Relaxed structures: Pm-3m PrHg(100) on Pm-3m CsPbBr3(100)

9 cells of PrHg(100) on 4 of CsPbBr3(100), with [001] along [010]; the film is strained by +2.5% and +2.5% in the plane and −4.9% along its normal. The learned potential PET-MAD placed the film on the substrate, for up to three pairs of terminations. DFT then relaxed up to 6 Å on each side of the interface, with the rest of the substrate held and the rest of the film rigid, and the same atoms of each slab alone.

The interface (48 Br, 16 Cs, 36 Hg, 16 Pb and 36 Pr atoms), relaxed in r2SCAN+rVV10:
152
Lattice="11.7609 0 0 0 11.7609 0 0 0 50.4" pbc="T T F"
Br 2.912 2.928 7.274
Br 8.793 2.928 7.274
Br 2.912 8.808 7.274
Br 8.793 8.808 7.274
Cs 5.874 5.877 7.925
Cs 11.755 5.877 7.925
Cs 5.874 11.757 7.925
Cs 11.755 11.757 7.925
Pb 2.93 2.939 10.17
Pb 8.81 2.939 10.17
Pb 2.93 8.819 10.17
Pb 8.81 8.819 10.17
Br 5.871 2.929 10.368
Br 11.752 2.929 10.368
Br 2.921 5.877 10.364
Br 8.802 5.877 10.364
Br 5.871 8.809 10.368
Br 11.752 8.809 10.368
Br 2.921 11.758 10.364
Br 8.802 11.758 10.364
Cs 0 0 13.243
Cs 5.88 0 13.243
Br 2.94 2.94 13.243
Br 8.821 2.94 13.243
Cs 0 5.88 13.243
Cs 5.88 5.88 13.243
Br 2.94 8.821 13.243
Br 8.821 8.821 13.243
Br 2.94 0 16.184
Br 8.821 0 16.184
Br 0 2.94 16.184
Pb 2.94 2.94 16.184
Br 5.88 2.94 16.184
Pb 8.821 2.94 16.184
Br 2.94 5.88 16.184
Br 8.821 5.88 16.184
Br 0 8.821 16.184
Pb 2.94 8.821 16.184
Br 5.88 8.821 16.184
Pb 8.821 8.821 16.184
Cs 0 0 19.124
Cs 5.88 0 19.124
Br 2.94 2.94 19.124
Br 8.821 2.94 19.124
Cs 0 5.88 19.124
Cs 5.88 5.88 19.124
Br 2.94 8.821 19.124
Br 8.821 8.821 19.124
Br 2.94 0 22.064
Br 8.821 0 22.064
Br 0 2.94 22.064
Pb 2.94 2.94 22.064
Br 5.88 2.94 22.064
Pb 8.821 2.94 22.064
Br 2.94 5.88 22.064
Br 8.821 5.88 22.064
Br 0 8.821 22.064
Pb 2.94 8.821 22.064
Br 5.88 8.821 22.064
Pb 8.821 8.821 22.064
Cs 5.935 6.079 24.411
Cs 0.077 6.086 24.576
Cs 11.232 11.363 24.679
Br 8.851 8.464 24.944
Br 3.26 3.564 25.025
Br 9.923 3.183 25.118
Cs 4.51 11.702 25.133
Br 3.139 8.283 25.295
Br 7.722 0.254 25.922
Pb 7.435 3.039 26.537
Pb 1.52 2.23 27.271
Br 11.691 8.552 27.414
Br 2.169 10.957 27.685
Br 10.614 0.931 27.885
Br 4.91 5.721 27.955
Br 1.267 5.462 28.144
Br 4.921 2.013 28.264
Br 9.136 5.209 28.416
Pr 2.886 8.077 28.384
Pr 7.79 0.472 28.913
Pb 5.774 9.692 28.905
Pb 8.729 9.236 29.115
Pr 11.541 10.666 29.834
Pr 11.262 3.14 29.876
Pr 3.259 3.978 29.952
Pr 6.827 6.835 30.017
Pr 11.11 6.998 29.984
Pr 7.29 3.299 30.109
Pr 3.603 11.715 30.132
Hg 1.746 8.704 31.332
Hg 4.815 8.831 31.616
Hg 9.37 1.178 31.723
Hg 1.182 1.121 31.783
Hg 5.388 1.542 31.975
Hg 1.161 5.1 32.006
Hg 9.322 8.746 32.009
Hg 5.367 4.892 32.124
Hg 9.239 5.138 32.114
Pr 7.036 10.802 32.789
Pr 3.347 6.884 33.502
Pr 3.228 2.968 33.626
Pr 11.068 10.941 33.592
Pr 11.168 3.104 33.688
Pr 7.213 7.062 33.731
Pr 3.198 10.793 33.666
Pr 7.389 3.01 33.822
Pr 11.274 7.109 33.774
Hg 1.373 1.103 35.498
Hg 5.294 1.103 35.498
Hg 9.214 1.103 35.498
Hg 1.373 5.023 35.498
Hg 5.294 5.023 35.498
Hg 9.214 5.023 35.498
Hg 1.373 8.943 35.498
Hg 5.294 8.943 35.498
Hg 9.214 8.943 35.498
Pr 3.334 3.063 37.316
Pr 7.254 3.063 37.316
Pr 11.174 3.063 37.316
Pr 3.334 6.983 37.316
Pr 7.254 6.983 37.316
Pr 11.174 6.983 37.316
Pr 3.334 10.903 37.316
Pr 7.254 10.903 37.316
Pr 11.174 10.903 37.316
Hg 1.381 1.105 39.241
Hg 5.302 1.105 39.241
Hg 9.222 1.105 39.241
Hg 1.381 5.025 39.241
Hg 5.302 5.025 39.241
Hg 9.222 5.025 39.241
Hg 1.381 8.945 39.241
Hg 5.302 8.945 39.241
Hg 9.222 8.945 39.241
Pr 3.339 3.053 41.161
Pr 7.259 3.053 41.161
Pr 11.18 3.053 41.161
Pr 3.339 6.973 41.161
Pr 7.259 6.973 41.161
Pr 11.18 6.973 41.161
Pr 3.339 10.894 41.161
Pr 7.259 10.894 41.161
Pr 11.18 10.894 41.161
Hg 1.38 1.092 42.884
Hg 5.3 1.092 42.884
Hg 9.22 1.092 42.884
Hg 1.38 5.012 42.884
Hg 5.3 5.012 42.884
Hg 9.22 5.012 42.884
Hg 1.38 8.932 42.884
Hg 5.3 8.932 42.884
Hg 9.22 8.932 42.884

The strained slab of Pm-3m PrHg(100) alone (36 Hg and 36 Pr atoms), relaxed in r2SCAN+rVV10:
72
Lattice="11.7609 0 0 0 11.7609 0 0 0 26.88" pbc="T T F"
Pr 3.338 3.112 7.213
Pr 7.259 3.112 7.213
Pr 11.179 3.112 7.213
Pr 3.338 7.032 7.213
Pr 7.259 7.032 7.213
Pr 11.179 7.032 7.213
Pr 3.338 10.952 7.213
Pr 7.259 10.952 7.213
Pr 11.179 10.952 7.213
Hg 1.379 1.152 8.799
Hg 5.299 1.152 8.799
Hg 9.219 1.152 8.799
Hg 1.379 5.072 8.799
Hg 5.299 5.072 8.799
Hg 9.219 5.072 8.799
Hg 1.379 8.992 8.799
Hg 5.299 8.992 8.799
Hg 9.219 8.992 8.799
Pr 3.337 3.113 10.749
Pr 7.257 3.113 10.749
Pr 11.177 3.113 10.749
Pr 3.337 7.033 10.749
Pr 7.257 7.033 10.749
Pr 11.177 7.033 10.749
Pr 3.337 10.954 10.749
Pr 7.257 10.954 10.749
Pr 11.177 10.954 10.749
Hg 1.375 1.154 12.536
Hg 5.295 1.154 12.536
Hg 9.216 1.154 12.536
Hg 1.375 5.074 12.536
Hg 5.295 5.074 12.536
Hg 9.216 5.074 12.536
Hg 1.375 8.994 12.536
Hg 5.295 8.994 12.536
Hg 9.216 8.994 12.536
Pr 3.335 3.114 14.354
Pr 7.255 3.114 14.354
Pr 11.176 3.114 14.354
Pr 3.335 7.034 14.354
Pr 7.255 7.034 14.354
Pr 11.176 7.034 14.354
Pr 3.335 10.954 14.354
Pr 7.255 10.954 14.354
Pr 11.176 10.954 14.354
Hg 1.383 1.156 16.278
Hg 5.303 1.156 16.278
Hg 9.223 1.156 16.278
Hg 1.383 5.076 16.278
Hg 5.303 5.076 16.278
Hg 9.223 5.076 16.278
Hg 1.383 8.996 16.278
Hg 5.303 8.996 16.278
Hg 9.223 8.996 16.278
Pr 3.34 3.104 18.199
Pr 7.261 3.104 18.199
Pr 11.181 3.104 18.199
Pr 3.34 7.024 18.199
Pr 7.261 7.024 18.199
Pr 11.181 7.024 18.199
Pr 3.34 10.945 18.199
Pr 7.261 10.945 18.199
Pr 11.181 10.945 18.199
Hg 1.381 1.143 19.921
Hg 5.301 1.143 19.921
Hg 9.222 1.143 19.921
Hg 1.381 5.063 19.921
Hg 5.301 5.063 19.921
Hg 9.222 5.063 19.921
Hg 1.381 8.983 19.921
Hg 5.301 8.983 19.921
Hg 9.222 8.983 19.921

The interface (48 Br, 16 Cs, 36 Hg, 16 Pb and 36 Pr atoms), relaxed in r2SCAN+rVV10:
152
Lattice="11.7609 0 0 0 11.7609 0 0 0 50.4" pbc="T T F"
Pb 2.93 2.936 6.977
Pb 8.811 2.936 6.977
Pb 2.93 8.816 6.977
Pb 8.811 8.816 6.977
Br 5.873 2.933 7.343
Br 11.753 2.933 7.343
Br 2.932 5.874 7.344
Br 8.812 5.874 7.344
Br 5.873 8.814 7.343
Br 11.753 8.814 7.343
Br 2.932 11.754 7.344
Br 8.812 11.754 7.344
Br 2.932 2.935 9.806
Br 8.812 2.935 9.806
Cs 5.879 5.877 9.825
Cs 11.76 5.877 9.825
Br 2.932 8.816 9.806
Br 8.812 8.816 9.806
Cs 5.879 11.757 9.825
Cs 11.76 11.757 9.825
Br 2.94 0 12.803
Br 8.821 0 12.803
Br 0 2.94 12.803
Pb 2.94 2.94 12.803
Br 5.88 2.94 12.803
Pb 8.821 2.94 12.803
Br 2.94 5.88 12.803
Br 8.821 5.88 12.803
Br 0 8.821 12.803
Pb 2.94 8.821 12.803
Br 5.88 8.821 12.803
Pb 8.821 8.821 12.803
Cs 0 0 15.743
Cs 5.88 0 15.743
Br 2.94 2.94 15.743
Br 8.821 2.94 15.743
Cs 0 5.88 15.743
Cs 5.88 5.88 15.743
Br 2.94 8.821 15.743
Br 8.821 8.821 15.743
Br 2.94 0 18.683
Br 8.821 0 18.683
Br 0 2.94 18.683
Pb 2.94 2.94 18.683
Br 5.88 2.94 18.683
Pb 8.821 2.94 18.683
Br 2.94 5.88 18.683
Br 8.821 5.88 18.683
Br 0 8.821 18.683
Pb 2.94 8.821 18.683
Br 5.88 8.821 18.683
Pb 8.821 8.821 18.683
Cs 0 0 21.623
Cs 5.88 0 21.623
Br 2.94 2.94 21.623
Br 8.821 2.94 21.623
Cs 0 5.88 21.623
Cs 5.88 5.88 21.623
Br 2.94 8.821 21.623
Br 8.821 8.821 21.623
Br 5.876 2.937 24.131
Br 11.758 8.821 24.144
Br 8.808 -0.001 24.298
Br 2.926 5.884 24.293
Br 8.802 5.882 24.3
Br 5.876 8.821 24.323
Br 2.926 11.758 24.295
Br 11.756 2.945 24.386
Pb 2.956 2.941 24.566
Pb 8.795 2.941 24.577
Pb 2.929 8.821 24.592
Pb 8.826 8.821 24.58
Cs 5.862 0.076 26.507
Cs 5.857 5.799 26.506
Cs 11.745 6.023 26.484
Cs 11.748 11.625 26.481
Br 3.808 2.935 27.801
Br 7.866 2.938 27.803
Br 2.032 8.826 28.008
Br 9.646 8.828 27.996
Pr 1.963 2.945 30.253
Pr 5.837 2.942 30.266
Pr 9.714 2.945 30.25
Pr 1.966 6.946 30.472
Pr 9.71 6.946 30.465
Pr 1.967 10.707 30.471
Pr 9.711 10.706 30.465
Pr 5.836 6.912 30.764
Pr 5.835 10.74 30.765
Hg 11.717 1.027 31.898
Hg 11.716 4.865 31.898
Hg 7.851 1.095 32.044
Hg 3.828 4.795 32.049
Hg 7.849 4.796 32.042
Hg 3.827 1.097 32.051
Hg 11.716 8.826 32.152
Hg 3.803 8.827 32.302
Hg 7.872 8.827 32.295
Pr 1.866 2.947 33.973
Pr 5.839 2.947 33.98
Pr 9.807 2.947 33.972
Pr 1.881 6.811 34.033
Pr 9.789 6.811 34.032
Pr 1.881 10.842 34.034
Pr 9.79 10.842 34.033
Pr 5.837 6.816 34.062
Pr 5.838 10.838 34.063
Hg 3.876 0.986 35.805
Hg 7.797 0.986 35.805
Hg 11.717 0.986 35.805
Hg 3.876 4.906 35.805
Hg 7.797 4.906 35.805
Hg 11.717 4.906 35.805
Hg 3.876 8.826 35.805
Hg 7.797 8.826 35.805
Hg 11.717 8.826 35.805
Pr 1.916 2.946 37.623
Pr 5.837 2.946 37.623
Pr 9.757 2.946 37.623
Pr 1.916 6.866 37.623
Pr 5.837 6.866 37.623
Pr 9.757 6.866 37.623
Pr 1.916 10.787 37.623
Pr 5.837 10.787 37.623
Pr 9.757 10.787 37.623
Hg 3.884 0.988 39.547
Hg 7.804 0.988 39.547
Hg 11.725 0.988 39.547
Hg 3.884 4.908 39.547
Hg 7.804 4.908 39.547
Hg 11.725 4.908 39.547
Hg 3.884 8.829 39.547
Hg 7.804 8.829 39.547
Hg 11.725 8.829 39.547
Pr 1.922 2.936 41.468
Pr 5.842 2.936 41.468
Pr 9.762 2.936 41.468
Pr 1.922 6.856 41.468
Pr 5.842 6.856 41.468
Pr 9.762 6.856 41.468
Pr 1.922 10.777 41.468
Pr 5.842 10.777 41.468
Pr 9.762 10.777 41.468
Hg 3.883 0.975 43.19
Hg 7.803 0.975 43.19
Hg 11.723 0.975 43.19
Hg 3.883 4.895 43.19
Hg 7.803 4.895 43.19
Hg 11.723 4.895 43.19
Hg 3.883 8.815 43.19
Hg 7.803 8.815 43.19
Hg 11.723 8.815 43.19

The interface (48 Br, 16 Cs, 36 Hg, 16 Pb and 36 Pr atoms), relaxed in r2SCAN+rVV10:
152
Lattice="11.7609 0 0 0 11.7609 0 0 0 50.4" pbc="T T F"
Br 2.912 2.928 7.158
Br 8.793 2.928 7.158
Br 2.912 8.808 7.158
Br 8.793 8.808 7.158
Cs 5.874 5.877 7.808
Cs 11.755 5.877 7.808
Cs 5.874 11.757 7.808
Cs 11.755 11.757 7.808
Pb 2.93 2.939 10.053
Pb 8.81 2.939 10.053
Pb 2.93 8.819 10.053
Pb 8.81 8.819 10.053
Br 2.921 5.877 10.248
Br 8.802 5.877 10.248
Br 2.921 11.758 10.248
Br 8.802 11.758 10.248
Br 5.871 2.929 10.252
Br 11.752 2.929 10.252
Br 5.871 8.809 10.252
Br 11.752 8.809 10.252
Cs 0 0 13.127
Cs 5.88 0 13.127
Br 2.94 2.94 13.127
Br 8.821 2.94 13.127
Cs 0 5.88 13.127
Cs 5.88 5.88 13.127
Br 2.94 8.821 13.127
Br 8.821 8.821 13.127
Br 2.94 0 16.067
Br 8.821 0 16.067
Br 0 2.94 16.067
Pb 2.94 2.94 16.067
Br 5.88 2.94 16.067
Pb 8.821 2.94 16.067
Br 2.94 5.88 16.067
Br 8.821 5.88 16.067
Br 0 8.821 16.067
Pb 2.94 8.821 16.067
Br 5.88 8.821 16.067
Pb 8.821 8.821 16.067
Cs 0 0 19.008
Cs 5.88 0 19.008
Br 2.94 2.94 19.008
Br 8.821 2.94 19.008
Cs 0 5.88 19.008
Cs 5.88 5.88 19.008
Br 2.94 8.821 19.008
Br 8.821 8.821 19.008
Br 2.94 0 21.948
Br 8.821 0 21.948
Br 0 2.94 21.948
Pb 2.94 2.94 21.948
Br 5.88 2.94 21.948
Pb 8.821 2.94 21.948
Br 2.94 5.88 21.948
Br 8.821 5.88 21.948
Br 0 8.821 21.948
Pb 2.94 8.821 21.948
Br 5.88 8.821 21.948
Pb 8.821 8.821 21.948
Cs 5.769 0.133 24.541
Cs 0.121 5.76 24.62
Cs 5.909 5.776 24.656
Cs 0.103 11.747 24.657
Br 2.856 3.029 24.822
Br 8.816 3.326 24.879
Br 2.537 8.827 24.881
Br 9.283 8.367 25.03
Br 5.987 8.848 26.78
Br 8.802 11.662 26.79
Br 3.017 0.047 27.122
Br 5.84 2.874 27.128
Br 11.69 2.961 27.318
Br 2.937 5.956 27.318
Pb 2.921 2.967 27.78
Pb 3.243 8.874 27.838
Pb 8.773 2.645 27.853
Pb 8.65 8.997 27.955
Br 8.241 5.758 28.33
Br 0.131 9.426 28.338
Hg 6.053 3.303 30.133
Hg 10.846 6.823 30.051
Hg 6.034 7.517 30.113
Hg 2.603 11.611 30.129
Hg 10.145 11.634 30.113
Hg 6.34 11.333 30.246
Hg 10.672 3.425 30.392
Hg 2.482 7.004 30.398
Hg 2.423 3.482 30.703
Pr 8.29 5.459 31.345
Pr 0.445 9.378 31.354
Pr 8.357 1.636 31.914
Pr 4.275 9.311 31.914
Pr 8.307 9.357 31.902
Pr 0.548 1.324 32.168
Pr 4.471 1.43 32.156
Pr 4.58 5.358 32.169
Pr 0.5 5.404 32.343
Hg 6.569 7.311 33.821
Hg 10.22 7.45 33.799
Hg 10.354 11.096 33.82
Hg 10.215 3.39 33.902
Hg 6.545 3.458 33.89
Hg 2.515 7.455 33.899
Hg 2.447 11.118 33.888
Hg 6.468 11.2 33.857
Hg 2.535 3.37 33.978
Pr 0.538 1.447 35.735
Pr 4.458 1.447 35.735
Pr 8.379 1.447 35.735
Pr 0.538 5.367 35.735
Pr 4.458 5.367 35.735
Pr 8.379 5.367 35.735
Pr 0.538 9.288 35.735
Pr 4.458 9.288 35.735
Pr 8.379 9.288 35.735
Hg 2.498 3.407 37.554
Hg 6.419 3.407 37.554
Hg 10.339 3.407 37.554
Hg 2.498 7.327 37.554
Hg 6.419 7.327 37.554
Hg 10.339 7.327 37.554
Hg 2.498 11.248 37.554
Hg 6.419 11.248 37.554
Hg 10.339 11.248 37.554
Pr 0.54 1.443 39.406
Pr 4.46 1.443 39.406
Pr 8.38 1.443 39.406
Pr 0.54 5.363 39.406
Pr 4.46 5.363 39.406
Pr 8.38 5.363 39.406
Pr 0.54 9.284 39.406
Pr 4.46 9.284 39.406
Pr 8.38 9.284 39.406
Hg 2.507 3.4 41.49
Hg 6.427 3.4 41.49
Hg 10.348 3.4 41.49
Hg 2.507 7.32 41.49
Hg 6.427 7.32 41.49
Hg 10.348 7.32 41.49
Hg 2.507 11.241 41.49
Hg 6.427 11.241 41.49
Hg 10.348 11.241 41.49
Pr 0.549 1.436 43.123
Pr 4.47 1.436 43.123
Pr 8.39 1.436 43.123
Pr 0.549 5.356 43.123
Pr 4.47 5.356 43.123
Pr 8.39 5.356 43.123
Pr 0.549 9.277 43.123
Pr 4.47 9.277 43.123
Pr 8.39 9.277 43.123

The strained slab of Pm-3m PrHg(100) alone (36 Hg and 36 Pr atoms), relaxed in r2SCAN+rVV10:
72
Lattice="11.7609 0 0 0 11.7609 0 0 0 26.88" pbc="T T F"
Hg 2.501 3.396 6.965
Hg 6.422 3.396 6.965
Hg 10.342 3.396 6.965
Hg 2.501 7.316 6.965
Hg 6.422 7.316 6.965
Hg 10.342 7.316 6.965
Hg 2.501 11.237 6.965
Hg 6.422 11.237 6.965
Hg 10.342 11.237 6.965
Pr 0.541 1.437 8.686
Pr 4.461 1.437 8.686
Pr 8.381 1.437 8.686
Pr 0.541 5.357 8.686
Pr 4.461 5.357 8.686
Pr 8.381 5.357 8.686
Pr 0.541 9.278 8.686
Pr 4.461 9.278 8.686
Pr 8.381 9.278 8.686
Hg 2.502 3.407 10.616
Hg 6.422 3.407 10.616
Hg 10.342 3.407 10.616
Hg 2.502 7.327 10.616
Hg 6.422 7.327 10.616
Hg 10.342 7.327 10.616
Hg 2.502 11.248 10.616
Hg 6.422 11.248 10.616
Hg 10.342 11.248 10.616
Pr 0.534 1.446 12.527
Pr 4.455 1.446 12.527
Pr 8.375 1.446 12.527
Pr 0.534 5.366 12.527
Pr 4.455 5.366 12.527
Pr 8.375 5.366 12.527
Pr 0.534 9.286 12.527
Pr 4.455 9.286 12.527
Pr 8.375 9.286 12.527
Hg 2.495 3.406 14.346
Hg 6.415 3.406 14.346
Hg 10.335 3.406 14.346
Hg 2.495 7.326 14.346
Hg 6.415 7.326 14.346
Hg 10.335 7.326 14.346
Hg 2.495 11.246 14.346
Hg 6.415 11.246 14.346
Hg 10.335 11.246 14.346
Pr 0.536 1.442 16.198
Pr 4.456 1.442 16.198
Pr 8.377 1.442 16.198
Pr 0.536 5.362 16.198
Pr 4.456 5.362 16.198
Pr 8.377 5.362 16.198
Pr 0.536 9.282 16.198
Pr 4.456 9.282 16.198
Pr 8.377 9.282 16.198
Hg 2.503 3.399 18.282
Hg 6.423 3.399 18.282
Hg 10.344 3.399 18.282
Hg 2.503 7.319 18.282
Hg 6.423 7.319 18.282
Hg 10.344 7.319 18.282
Hg 2.503 11.239 18.282
Hg 6.423 11.239 18.282
Hg 10.344 11.239 18.282
Pr 0.546 1.435 19.915
Pr 4.466 1.435 19.915
Pr 8.386 1.435 19.915
Pr 0.546 5.355 19.915
Pr 4.466 5.355 19.915
Pr 8.386 5.355 19.915
Pr 0.546 9.275 19.915
Pr 4.466 9.275 19.915
Pr 8.386 9.275 19.915
